Relaxed structures: Fm-3m KBr(110) on I-42d CuInSe2(110)

3 cells of KBr(110) on 2 of CuInSe2(110), with [1-1-2] along [1-10]; the film is strained by +2.4% and +2.1% in the plane and −1.6% along its normal. The learned potential PET-MAD placed the film on the substrate, for up to three pairs of terminations. DFT then relaxed up to 6 Å on each side of the interface, with the rest of the substrate held and the rest of the film rigid, and the same atoms of each slab alone.

The interface (24 Br, 22 Cu, 22 In, 24 K and 44 Se atoms), relaxed in r2SCAN+rVV10:
136
Lattice="4.7131 6.689 0 -9.4933 6.689 0 0 0 53.76" pbc="T T F"
Se -6.941 7.616 7.198
Se 0.162 7.616 7.198
Se -2.388 4.078 7.365
Se -4.778 10.767 7.365
In -9.012 6.515 8.069
In -1.908 6.515 8.069
Cu -6.826 9.763 8.086
Cu 0.277 9.763 8.086
Cu -6.184 6.815 9.307
Cu 0.919 6.815 9.307
Se -5.91 4.343 9.41
Se 1.193 4.343 9.41
In -1.187 3.265 9.511
In -3.577 9.954 9.511
Se -3.761 7.378 9.642
Se 3.342 7.378 9.642
Se -7.209 7.451 11.411
Se -0.106 7.451 11.411
In -4.744 3.377 11.534
In 2.359 3.377 11.534
Cu -2.399 6.683 11.518
Cu 4.705 6.683 11.518
Se -2.302 4.273 11.668
Se -4.692 10.962 11.668
Se -1.115 0.937 13.459
Se -3.506 7.626 13.459
Cu -1.195 3.345 13.582
In -5.942 6.689 13.582
In 1.161 6.689 13.582
Cu -3.585 10.034 13.582
Se 1.099 4.08 13.706
Se -1.291 10.769 13.706
Se -2.453 4.08 15.504
Se -4.843 10.769 15.504
In 0 0 15.628
Cu -4.747 3.344 15.628
Cu 2.357 3.344 15.628
In -2.39 6.689 15.628
Se -7.057 7.626 15.751
Se 0.046 7.626 15.751
Se -5.862 4.282 17.55
Se 1.241 4.282 17.55
In -1.195 3.345 17.674
Cu -5.942 6.689 17.674
Cu 1.161 6.689 17.674
In -3.585 10.034 17.674
Se -3.648 7.424 17.797
Se 3.455 7.424 17.797
Se -7.199 7.424 19.596
Se -0.096 7.424 19.596
Cu 0 0 19.719
In -4.747 3.344 19.719
In 2.357 3.344 19.719
Cu -2.39 6.689 19.719
Se -2.31 4.282 19.843
Se -4.701 10.971 19.843
Se -1.115 0.937 21.641
Se -3.506 7.626 21.641
Cu -1.195 3.345 21.765
In -5.942 6.689 21.765
In 1.161 6.689 21.765
Cu -3.585 10.034 21.765
Se 1.099 4.08 21.888
Se -1.291 10.769 21.888
Se -2.46 4.075 23.655
Se -4.851 10.773 23.677
Cu 2.34 3.365 23.845
In -2.405 6.678 23.799
In 4.704 6.688 23.808
Cu -0.026 10.008 23.8
Se -7.067 7.635 23.926
Se 0.028 7.606 23.945
Se -5.803 4.26 25.746
In -1.188 3.344 25.814
Se 1.244 4.298 25.792
In -3.531 10.077 25.82
Cu -5.996 6.652 25.855
Se 3.309 7.427 25.916
Se -3.693 7.467 25.936
Cu 0.928 6.692 25.989
Cu -1.906 6.587 27.169
Cu -4.494 13.17 27.206
In -6.933 9.814 27.728
Se -7.132 7.297 27.844
Se -2.293 4.352 27.918
In 0.066 9.917 27.857
Se -4.62 10.955 28.017
Se 0.076 7.367 28.109
Br -1.272 10.55 30.128
K 2.718 6.859 30.263
Br 2.277 3.601 30.51
K -1.841 6.266 30.636
K -6.696 6.944 30.865
Br -1.952 3.129 31.176
K -4.417 10.167 32.771
Br -9.099 6.687 32.907
Br 0.387 6.728 32.932
Br -4.266 6.893 32.898
K -4.378 3.356 32.983
K 0.39 3.412 33.081
Br -1.975 3.441 35.213
K -6.721 6.786 35.213
K -1.986 6.786 35.213
K 2.75 6.786 35.213
Br -6.732 10.13 35.213
Br -1.997 10.13 35.213
K -4.342 3.441 37.49
K 0.393 3.441 37.49
Br -9.089 6.786 37.49
Br -4.353 6.786 37.49
Br 0.382 6.786 37.49
K -4.365 10.13 37.49
Br -1.975 3.441 39.767
K -6.721 6.786 39.767
K -1.986 6.786 39.767
K 2.75 6.786 39.767
Br -6.732 10.13 39.767
Br -1.997 10.13 39.767
K -4.342 3.441 42.045
K 0.393 3.441 42.045
Br -9.089 6.786 42.045
Br -4.353 6.786 42.045
Br 0.382 6.786 42.045
K -4.365 10.13 42.045
Br -1.973 3.445 44.339
Br -6.731 10.134 44.339
Br -1.996 10.134 44.339
K -6.722 6.795 44.376
K -1.986 6.795 44.376
K 2.749 6.795 44.376
K -4.344 3.446 46.494
K 0.392 3.446 46.494
K -4.366 10.135 46.494
Br -9.088 6.792 46.555
Br -4.353 6.792 46.555
Br 0.383 6.792 46.555

The strained slab of Fm-3m KBr(110) alone (24 Br and 24 K atoms), relaxed in r2SCAN+rVV10:
48
Lattice="4.7131 6.689 0 -9.4933 6.689 0 0 0 30.24" pbc="T T F"
Br -1.962 3.442 7.193
Br -6.72 10.131 7.193
Br -1.984 10.131 7.193
K -6.717 6.785 7.257
K -1.981 6.785 7.257
K 2.754 6.785 7.257
K -4.334 3.444 9.373
K 0.402 3.444 9.373
Br -9.085 6.79 9.408
Br -4.349 6.79 9.408
Br 0.386 6.79 9.408
K -4.356 10.133 9.373
Br -1.968 3.445 11.705
K -6.715 6.79 11.705
K -1.979 6.79 11.705
K 2.756 6.79 11.705
Br -6.726 10.134 11.705
Br -1.991 10.134 11.705
K -4.336 3.445 13.982
K 0.4 3.445 13.982
Br -9.083 6.79 13.982
Br -4.347 6.79 13.982
Br 0.388 6.79 13.982
K -4.358 10.134 13.982
Br -1.968 3.445 16.26
K -6.715 6.79 16.26
K -1.979 6.79 16.26
K 2.756 6.79 16.26
Br -6.726 10.134 16.26
Br -1.991 10.134 16.26
K -4.336 3.445 18.537
K 0.4 3.445 18.537
Br -9.083 6.79 18.537
Br -4.347 6.79 18.537
Br 0.388 6.79 18.537
K -4.358 10.134 18.537
Br -1.967 3.449 20.831
Br -6.725 10.138 20.831
Br -1.989 10.138 20.831
K -6.715 6.799 20.868
K -1.98 6.799 20.868
K 2.756 6.799 20.868
K -4.338 3.45 22.986
K 0.398 3.45 22.986
Br -9.082 6.796 23.047
Br -4.346 6.796 23.047
Br 0.389 6.796 23.047
K -4.36 10.139 22.986
